Relaxed structures from a DFT study of an ordered monolayer of the thiol C12H10S (R-SH → RS* + ½ H2, R = biphenyl-4-yl) on bare Ag(111)

They can include metastable forms, forms that only their symmetry keeps from distorting, and reference structures, such as a clean host or a free molecule. Many lattices were held, and may come from another functional. Learned potentials proposed many of the starting structures, and made any amorphous part.

A free molecule (12 C, 10 H and 1 S atoms), relaxed in rev-vdW-DF2:
23
pbc="F F F"
S 0.253 -0.129 -5.054
C 0.129 -0.075 -3.295
C 1.246 -0.477 -2.547
C 1.208 -0.445 -1.157
C 0.061 -0.024 -0.464
C -1.051 0.371 -1.227
C -1.022 0.352 -2.618
C 0.024 0.002 1.013
C -1.146 -0.34 1.714
C -1.181 -0.312 3.107
C -0.046 0.055 3.833
C 1.123 0.397 3.151
C 1.158 0.371 1.758
H -1.013 0.262 -5.314
H 2.146 -0.826 -3.057
H 2.08 -0.787 -0.596
H -1.95 0.73 -0.721
H -1.898 0.682 -3.18
H -2.031 -0.658 1.158
H -2.098 -0.592 3.63
H -0.074 0.077 4.924
H 2.013 0.697 3.708
H 2.07 0.668 1.235

A slab (24 Ag, 24 C, 18 H and 2 S atoms), relaxed in rev-vdW-DF2 with the first 12 atoms held:
68
Lattice="-1.4413 7.4891 0 -5.7651 0 0 0 0 36" pbc="T T F"
Ag -5.765 1.664 1
Ag -2.882 1.664 1
Ag -4.324 4.161 1
Ag -1.441 4.161 1
Ag -5.765 6.657 1
Ag -2.882 6.657 1
Ag -4.324 0.832 3.354
Ag -1.441 0.832 3.354
Ag -5.765 3.329 3.354
Ag -2.883 3.329 3.354
Ag -4.324 5.825 3.354
Ag -1.441 5.825 3.354
Ag -5.731 0.022 5.7
Ag -2.858 0.038 5.734
Ag -4.291 2.522 5.717
Ag -1.426 2.533 5.731
Ag -2.865 5.027 5.705
Ag -5.736 5.032 5.757
Ag -5.774 1.708 8.027
Ag -2.821 6.721 8.032
Ag -2.79 1.708 8.119
Ag -4.326 4.135 8.083
Ag -1.396 4.193 8.087
Ag -5.707 6.649 8.115
S -4.238 0.856 10.024
S -2.829 4.874 10.048
H -6.064 3.432 10.752
C -2.235 4.059 11.508
C -3.823 0.109 11.577
H -1.801 0.873 11.612
C -0.968 3.468 11.618
H -1.442 6.684 11.823
C -2.566 0.315 12.158
C -6.234 6.872 12.28
C -3.063 4.097 12.64
H -4.049 4.56 12.569
C -6.311 2.935 12.834
H -5.322 2.475 12.865
C -3.749 7.33 13.44
C -5.958 6.394 13.557
H -1.324 0.04 13.864
C -2.625 3.576 13.852
C -1.353 2.984 13.99
H -6.739 5.822 14.062
C -4.715 6.622 14.183
H -4.75 1.682 14.574
H -3.302 3.65 14.705
C -0.892 2.449 15.296
C -5.403 1.821 15.438
C -4.431 6.137 15.556
H -2.42 6.96 15.676
H -6.37 5.201 15.865
C -3.197 6.39 16.186
C -5.395 5.426 16.297
H -2.666 3.048 16.408
C -1.69 2.563 16.452
C -4.962 1.353 16.677
H -3.985 0.87 16.751
C -2.94 5.955 17.485
C -5.142 4.999 17.599
C -1.255 2.083 17.686
C -5.765 1.485 17.811
H -1.972 6.177 17.937
H -5.915 4.449 18.137
C -3.911 5.257 18.204
H -1.908 2.184 18.558
H -5.418 1.114 18.778
H -3.713 4.919 19.223

A slab (24 Ag, 24 C, 18 H and 2 S atoms), relaxed in rev-vdW-DF2 with the first 12 atoms held:
68
Lattice="-8.6477 0 0 0 -4.9927 0 0 0 36" pbc="T T F"
Ag -5.765 -3.328 1
Ag -2.882 -3.328 1
Ag 0 -3.328 1
Ag -7.206 -0.832 1
Ag -4.324 -0.832 1
Ag -1.441 -0.832 1
Ag -7.206 -4.161 3.354
Ag -4.324 -4.161 3.354
Ag -1.441 -4.161 3.354
Ag -5.765 -1.664 3.354
Ag -2.883 -1.664 3.354
Ag 0 -1.664 3.354
Ag -7.216 -2.515 5.743
Ag -4.332 -2.504 5.721
Ag -1.447 -2.503 5.723
Ag -5.768 -0.004 5.729
Ag -2.891 -0.013 5.746
Ag -0.006 -0.011 5.709
Ag -7.267 -0.814 8.04
Ag -5.764 -3.415 8.098
Ag -8.598 -3.326 8.093
Ag -2.948 -3.289 8.054
Ag -1.42 -0.931 8.082
Ag -4.254 -0.8 8.096
S -1.433 -4.218 9.966
S -5.698 -1.674 9.966
H -3.879 -4.983 11.528
H -8.23 -0.885 11.535
C -0.88 -4.144 11.652
C -5.172 -1.726 11.661
H -6.367 -3.481 12.092
H -2.076 -2.386 12.067
C -4.303 -0.757 12.184
C -0.002 -0.108 12.181
C -1.397 -3.137 12.479
C -5.695 -2.72 12.498
C -4.001 -0.764 13.547
C -8.335 -0.079 13.54
C -1.054 -3.106 13.829
H -3.333 -4.987 13.947
C -5.364 -2.729 13.851
H -7.663 -0.842 13.946
C -0.219 -4.086 14.388
C -4.536 -1.74 14.404
H -5.776 -3.512 14.493
H -1.464 -2.316 14.462
H -7.325 -2.339 15.83
C -8.588 -4.096 15.852
H -2.987 -3.459 15.87
C -4.261 -1.709 15.867
H -5.511 -4.968 16.223
H -1.179 -0.841 16.232
C -7.768 -3.125 16.447
C -3.435 -2.667 16.475
C -4.844 -0.717 16.672
C -0.519 -0.086 16.671
C -7.507 -3.152 17.818
C -3.17 -2.616 17.846
C -4.6 -0.678 18.046
C -0.279 -0.101 18.046
H -2.507 -3.362 18.29
H -6.85 -2.394 18.252
C -8.088 -4.136 18.622
C -3.753 -1.621 18.635
H -5.069 -4.891 18.65
H -0.746 -0.873 18.662
H -7.891 -4.153 19.698
H -3.55 -1.582 19.709

A slab (24 Ag, 24 C, 18 H and 2 S atoms), relaxed in rev-vdW-DF2 with the first 12 atoms held:
68
Lattice="-1.4413 7.4891 0 -5.7651 0 0 0 0 36" pbc="T T F"
Ag -5.765 1.664 1
Ag -2.882 1.664 1
Ag -4.324 4.161 1
Ag -1.441 4.161 1
Ag -5.765 6.657 1
Ag -2.882 6.657 1
Ag -4.324 0.832 3.354
Ag -1.441 0.832 3.354
Ag -5.765 3.329 3.354
Ag -2.883 3.329 3.354
Ag -4.324 5.825 3.354
Ag -1.441 5.825 3.354
Ag -5.73 0.023 5.701
Ag -2.862 0.037 5.733
Ag -4.301 2.521 5.722
Ag -1.434 2.526 5.726
Ag -2.868 5.025 5.703
Ag -5.736 5.027 5.753
Ag -5.809 1.716 8.033
Ag -2.824 6.726 8.019
Ag -2.83 1.696 8.123
Ag -4.328 4.129 8.092
Ag -1.391 4.177 8.066
Ag -5.707 6.637 8.114
S -4.386 0.858 10.015
S -2.804 4.892 10
H -3.533 7.119 11.292
C -2.286 4.138 11.517
H -6.041 4.953 11.494
C -4.124 0.262 11.664
H -4.192 3.17 11.822
C -4.333 7.198 12.031
C -1.012 4.37 12.056
C -3.208 3.376 12.247
H -0.323 0.849 12.371
C -5.132 0.388 12.632
C -6.462 3.884 13.323
C -4.126 6.746 13.329
C -2.872 2.886 13.504
H -3.151 6.313 13.56
H -5.471 4.111 13.717
C -6.347 7.435 13.935
H -3.618 2.285 14.025
C -1.618 3.142 14.091
C -5.124 6.845 14.319
H -5.712 0.076 14.66
H -2.915 5.51 15.298
C -1.294 2.666 15.459
H -5.039 3.475 15.517
C -4.878 6.369 15.703
H -3.221 1.728 15.821
C -5.807 2.919 16.056
C -3.676 5.718 16.054
C -2.237 1.958 16.229
H -6.773 7.068 16.518
C -5.826 6.566 16.726
C -5.52 2.493 17.351
C -3.425 5.31 17.363
C -1.952 1.532 17.525
H -2.483 4.802 17.591
H -4.541 2.714 17.778
C -5.577 6.154 18.035
H -2.708 0.974 18.081
C -0.708 1.799 18.098
C -4.372 5.531 18.365
H -6.336 6.329 18.802
H -0.481 1.464 19.114
H -4.178 5.207 19.391

A slab (28 Ag, 24 C, 18 H and 2 S atoms), relaxed in rev-vdW-DF2 with the first 14 atoms held:
72
Lattice="-10.089 -2.4964 0 0 -4.9927 0 0 0 36" pbc="T T F"
Ag -7.206 -5.825 1
Ag -4.324 -5.825 1
Ag -8.648 -3.328 1
Ag -5.765 -3.328 1
Ag -2.882 -3.328 1
Ag 0 -3.328 1
Ag -1.441 -0.832 1
Ag -8.648 -6.657 3.354
Ag -7.206 -4.161 3.354
Ag -4.324 -4.161 3.354
Ag -1.441 -4.161 3.354
Ag -5.765 -1.664 3.354
Ag -2.883 -1.664 3.354
Ag 0 -1.664 3.354
Ag -8.685 -5.029 5.737
Ag -5.783 -4.98 5.748
Ag -2.915 -5.023 5.717
Ag -7.217 -2.504 5.708
Ag -4.36 -2.506 5.712
Ag -1.442 -2.494 5.732
Ag -0.03 -0.007 5.715
Ag -8.627 -3.375 8.013
Ag -2.904 -3.346 8.002
Ag -7.241 -5.844 8.089
Ag -4.339 -5.783 8.101
Ag -1.513 -0.872 8.104
Ag -5.838 -3.345 8.153
Ag -0.012 -3.339 8.153
S -0.188 -5.023 10.089
S -4.889 -2.103 10.16
H -2.026 -2.737 10.517
H -7.734 -2.016 10.993
C -5.808 -6.049 11.257
C -7.168 -6.247 11.536
C -0.993 -4.356 11.519
C -1.829 -3.234 11.472
H -4.055 -4.865 11.74
C -5.106 -5.061 11.971
C -7.795 -5.501 12.533
H -3.038 -1.85 12.537
C -2.397 -2.726 12.635
H -8.855 -5.682 12.718
C -0.741 -4.956 12.765
H -0.084 -0.834 12.827
C -5.734 -4.35 12.989
C -7.088 -4.566 13.315
H -5.136 -3.634 13.559
C -1.313 -4.438 13.923
C -2.153 -3.305 13.896
H -3.884 -1.176 14.134
C -7.71 -3.9 14.482
H -6.244 -2.304 14.622
H -9.344 -5.318 14.675
H -1.082 -4.941 14.863
C -8.87 -4.425 15.085
C -7.123 -2.765 15.075
C -2.739 -2.736 15.134
C -3.615 -1.631 15.089
H -4.833 -5.217 16.17
C -9.404 -3.854 16.241
C -7.648 -2.203 16.237
C -4.163 -1.086 16.248
C -2.441 -3.268 16.405
H -1.77 -4.123 16.499
H -7.167 -6.319 16.675
H -0.209 -1.797 16.691
C -8.791 -2.745 16.829
C -3.857 -1.631 17.497
C -2.992 -2.725 17.565
H -9.203 -2.303 17.74
H -4.288 -1.206 18.406
H -2.744 -3.168 18.533

A slab (28 Ag, 24 C, 18 H and 2 S atoms), relaxed in rev-vdW-DF2 with the first 14 atoms held:
72
Lattice="-10.089 -2.4964 0 0 -4.9927 0 0 0 36" pbc="T T F"
Ag -7.206 -5.825 1
Ag -4.324 -5.825 1
Ag -8.648 -3.328 1
Ag -5.765 -3.328 1
Ag -2.882 -3.328 1
Ag 0 -3.328 1
Ag -1.441 -0.832 1
Ag -8.648 -6.657 3.354
Ag -7.206 -4.161 3.354
Ag -4.324 -4.161 3.354
Ag -1.441 -4.161 3.354
Ag -5.765 -1.664 3.354
Ag -2.883 -1.664 3.354
Ag 0 -1.664 3.354
Ag -5.784 -5.006 5.712
Ag -2.89 -5.028 5.745
Ag -7.245 -2.507 5.735
Ag -4.37 -2.498 5.711
Ag -1.446 -2.501 5.695
Ag -0.016 -0.011 5.711
Ag -8.652 -4.997 5.773
Ag -5.821 -3.394 8.038
Ag -0.036 -3.371 8.048
Ag -2.918 -3.298 8.002
Ag -7.256 -5.839 8.144
Ag -4.288 -5.759 8.11
Ag -1.479 -0.843 8.099
Ag -8.66 -3.312 8.164
S -5.645 -1.66 10.037
H -2.14 -4.045 10.22
S -0.153 -1.271 10.203
C -1.764 -4.206 11.238
H -4.694 -4.305 11.445
C -6.241 -5.812 11.482
C -0.798 -0.203 11.466
H -7.896 -2.185 11.785
C -5.552 -4.702 11.99
H -3.016 -2.674 12.028
C -7.352 -6.313 12.175
C -2.266 -3.43 12.275
C -0.357 -0.396 12.787
H -9.698 -3.662 12.998
C -5.969 -4.104 13.176
C -7.737 -5.725 13.375
H -5.433 -3.218 13.523
H -3.446 -1.371 13.463
C -1.841 -3.615 13.604
C -0.872 -4.616 13.823
H -8.576 -6.166 13.913
C -7.067 -4.605 13.905
C -3.243 -1.708 14.483
C -2.414 -2.825 14.719
H -0.499 -4.814 14.83
H -9.487 -4.894 15.182
C -7.518 -3.968 15.163
H -4.449 -5.125 15.314
H -5.681 -2.854 15.503
C -3.808 -0.989 15.535
C -8.8 -4.216 15.693
C -6.69 -3.067 15.862
C -2.173 -3.176 16.063
H -1.556 -4.045 16.3
C -9.238 -3.581 16.855
C -3.553 -1.352 16.859
C -7.132 -2.423 17.016
C -2.732 -2.451 17.115
H -0.154 -1.296 17.231
C -8.41 -2.672 17.52
H -6.47 -1.715 17.521
H -3.989 -5.77 17.681
H -2.529 -2.759 18.145
H -8.76 -7.152 18.419

A slab (28 Ag, 24 C, 18 H and 2 S atoms), relaxed in rev-vdW-DF2 with the first 14 atoms held:
72
Lattice="-5.7651 -4.9927 0 1.4413 -7.4891 0 0 0 36" pbc="T T F"
Ag -4.324 -10.818 1
Ag -2.882 -8.321 1
Ag 0 -8.321 1
Ag -4.324 -5.825 1
Ag -1.441 -5.825 1
Ag -2.882 -3.328 1
Ag 0 -3.328 1
Ag -4.324 -9.153 3.354
Ag -1.441 -9.153 3.354
Ag -2.883 -6.657 3.354
Ag 0 -6.657 3.354
Ag -4.324 -4.161 3.354
Ag -1.441 -4.161 3.354
Ag 0 -1.664 3.354
Ag -2.929 -9.971 5.71
Ag -4.358 -7.453 5.739
Ag -1.482 -7.484 5.707
Ag 1.417 -7.476 5.718
Ag -2.918 -4.99 5.707
Ag 0 -4.968 5.736
Ag -1.461 -2.488 5.714
Ag -0.099 -8.303 8.045
Ag -1.462 -5.788 8.035
Ag -2.915 -3.308 8.029
Ag -4.374 -10.845 8.11
Ag -2.901 -8.308 8.073
Ag -4.288 -5.806 8.141
Ag -0.102 -3.243 8.117
S -4.327 -8.648 10.102
S -5.533 -4.913 10.165
H -2.79 -3.711 10.441
H -1.836 -7.103 10.491
C -3.393 -3.501 11.336
C -3.264 -11.47 11.425
C -3.751 -7.587 11.389
C -2.481 -6.992 11.371
H -1.791 -2.442 12.274
H -1.021 -5.847 12.416
C -2.82 -2.794 12.389
C -4.54 -7.435 12.54
C -2.012 -6.299 12.479
C -3.981 -11.215 12.604
H 0.225 -2.882 12.562
H 0.758 -6.58 12.69
C -2.077 -10.051 13.589
H 0.06 -8.351 13.605
C -3.401 -10.52 13.657
C -4.052 -6.761 13.653
C -2.763 -6.197 13.665
H -0.649 -4.462 13.859
H -4.006 -10.319 14.544
H -4.703 -6.663 14.524
C -0.324 -8.562 14.606
C -1.446 -9.395 14.753
C -1.069 -4.74 14.828
C -2.193 -5.585 14.886
H 1.165 -7.334 15.564
C 0.298 -7.984 15.711
H 0.388 -3.574 15.901
C -0.483 -4.23 15.983
C -1.922 -9.625 16.058
H -2.763 -10.302 16.22
C -2.716 -5.88 16.159
H -3.566 -6.559 16.255
C -0.185 -8.226 16.999
C -1.3 -9.049 17.164
C -1.01 -4.541 17.237
C -2.134 -5.365 17.316
H 0.301 -7.769 17.865
H -0.553 -4.137 18.144
H -1.682 -9.261 18.166
H -2.554 -5.627 18.29

A slab (16 Ag, 12 C, 9 H and 1 S atoms), relaxed in rev-vdW-DF2 with the first 8 atoms held:
38
Lattice="2.8826 4.9927 0 -2.8826 4.9927 0 0 0 36" pbc="T T F"
Ag 0 1.664 1
Ag -1.441 4.161 1
Ag 1.441 4.161 1
Ag 0 6.657 1
Ag 0 3.329 3.354
Ag -1.441 5.825 3.354
Ag 1.441 5.825 3.354
Ag 0 8.321 3.354
Ag -1.438 2.502 5.683
Ag 1.427 2.494 5.689
Ag -2.88 4.992 5.732
Ag -0.006 4.983 5.687
Ag 1.433 4.146 8.043
Ag -0.023 6.648 7.974
Ag -0.005 1.627 8.081
Ag -1.453 4.198 8.094
S -0.896 2.818 10.121
H 0.174 5.451 10.82
C 0.502 3.328 11.091
C 0.746 4.684 11.348
H -1.786 6.293 11.566
C 1.272 2.36 11.762
C 1.684 5.056 12.304
H 1.85 6.119 12.491
C -0.673 7.738 12.718
C -0.462 9.095 13.023
H -0.136 6.965 13.274
H -0.858 3.106 13.545
C -2.405 4.52 14.086
C -1.16 3.89 14.244
H 2.052 6.053 14.877
C 0.142 0.571 14.968
C -0.278 4.291 15.247
H 0.695 3.803 15.333
C -1.863 5.957 15.978
C -0.625 5.325 16.119
H 0.73 1.765 16.662
H 0.068 5.638 16.904

A slab (16 Ag, 12 C, 9 H and 1 S atoms), relaxed in rev-vdW-DF2 with the first 8 atoms held:
38
Lattice="-5.7651 0 0 0 -4.9927 0 0 0 36" pbc="T T F"
Ag -2.882 -3.328 1
Ag 0 -3.328 1
Ag -4.324 -0.832 1
Ag -1.441 -0.832 1
Ag -4.324 -4.161 3.354
Ag -1.441 -4.161 3.354
Ag -2.883 -1.664 3.354
Ag 0 -1.664 3.354
Ag -0.004 -4.989 5.707
Ag -4.335 -2.486 5.714
Ag -1.438 -2.475 5.725
Ag -2.89 -0.01 5.751
Ag -2.882 -3.297 8.039
Ag -0.005 -3.343 8.028
Ag -4.3 -0.817 8.112
Ag -1.479 -0.793 8.14
S -5.728 -1.018 10.171
H -3.41 -4.246 10.66
C -5.444 -4.657 11.278
C -4.212 -3.992 11.364
H -1.649 -4.817 12.148
C -0.68 -4.316 12.199
C -3.991 -3.027 12.342
H -3.016 -2.538 12.354
C -0.446 -3.359 13.18
C -4.976 -2.691 13.292
H -2.787 -1.056 13.626
H -1.259 -3.132 13.872
C -4.729 -1.694 14.362
C -3.545 -0.932 14.401
C -3.311 -4.991 15.409
H -2.378 -4.421 15.405
H -0.828 -2.044 15.43
C -5.664 -1.474 15.394
C -4.257 -4.778 16.412
C -5.436 -0.534 16.397
H -4.082 -4.031 17.19
H -0.425 -0.387 17.175

A slab (16 Ag, 12 C, 9 H and 1 S atoms), relaxed in rev-vdW-DF2 with the first 8 atoms held:
38
Lattice="-5.7651 0 0 0 -4.9927 0 0 0 36" pbc="T T F"
Ag -2.882 -3.328 1
Ag 0 -3.328 1
Ag -4.324 -0.832 1
Ag -1.441 -0.832 1
Ag -4.324 -4.161 3.354
Ag -1.441 -4.161 3.354
Ag -2.883 -1.664 3.354
Ag 0 -1.664 3.354
Ag -5.756 -4.985 5.709
Ag -2.888 -4.978 5.723
Ag -4.307 -2.476 5.739
Ag -1.461 -2.491 5.73
Ag -0.009 -3.313 8.029
Ag -2.82 -3.301 8.124
Ag -4.333 -0.87 8.105
Ag -1.421 -0.824 8.059
S -3.785 -4.461 10.127
H -1.017 -3.895 10.983
C -2.653 -0.306 11.205
C -1.39 -4.774 11.516
H -4.069 -1.884 11.646
C -3.098 -1.447 11.892
C -0.629 -0.342 12.539
H -5.431 -4.872 12.76
C -2.325 -2.002 12.905
C -1.086 -1.448 13.287
H -2.725 -2.874 13.424
C -0.324 -1.984 14.442
H -4.491 -0.514 14.35
H -1.711 -3.6 14.897
C -4.888 -1.386 14.871
C -0.787 -3.094 15.181
C -4.179 -1.875 15.967
C -0.087 -3.576 16.285
H -3.244 -1.39 16.262
C -4.655 -2.975 16.683
H -0.471 -4.443 16.828
H -4.099 -3.361 17.541
